Relaxed crystal structures

Ba6La2Ga4O15 (Cc), relaxed in r2SCAN:
{"group": "Cc", "cell": {"a": 11.912, "b": 20.416, "c": 7.102, "beta": 90.57}, "sites": [["Ba", "4a", 0, 0.0019, 0], ["Ba", "4a", 0.0045, 0.1746, 0.3364], ["Ba", "4a", 0.2202, 0.2626, 0.6666], ["Ba", "4a", 0.2378, 0.4137, 0.3343], ["Ba", "4a", 0.2584, 0.0876, 0.8239], ["Ba", "4a", 0.5002, 0.167, 0.5177], ["La", "4a", -0.0011, 0.4796, 0.6614], ["La", "4a", 0.2827, 0.2403, 0.1644], ["Ga", "4a", 0.0047, 0.1782, 0.8307], ["Ga", "4a", 0.0016, 0.3348, 0.4731], ["Ga", "4a", 0.2307, 0.4125, 0.8388], ["Ga", "4a", 0.2693, 0.0878, 0.3242], ["O", "4a", 0.0008, 0.417, 0.3324], ["O", "4a", 0.0227, 0.0992, 0.7146], ["O", "4a", 0.1201, 0.295, 0.3265], ["O", "4a", 0.1218, 0.3811, 0.6607], ["O", "4a", 0.1257, 0.1964, 0.9893], ["O", "4a", 0.135, 0.4667, 0.9712], ["O", "4a", 0.1476, 0.0446, 0.232], ["O", "4a", 0.2372, 0.1642, 0.4455], ["O", "4a", 0.2703, 0.3417, 0.9871], ["O", "4a", 0.3498, 0.4548, 0.7353], ["O", "4a", 0.3631, 0.0336, 0.4645], ["O", "4a", 0.3713, 0.3103, 0.4505], ["O", "4a", 0.374, 0.1209, 0.1488], ["O", "4a", 0.3815, 0.2061, 0.8423], ["O", "4a", 0.4946, 0.2485, 0.1639]]}
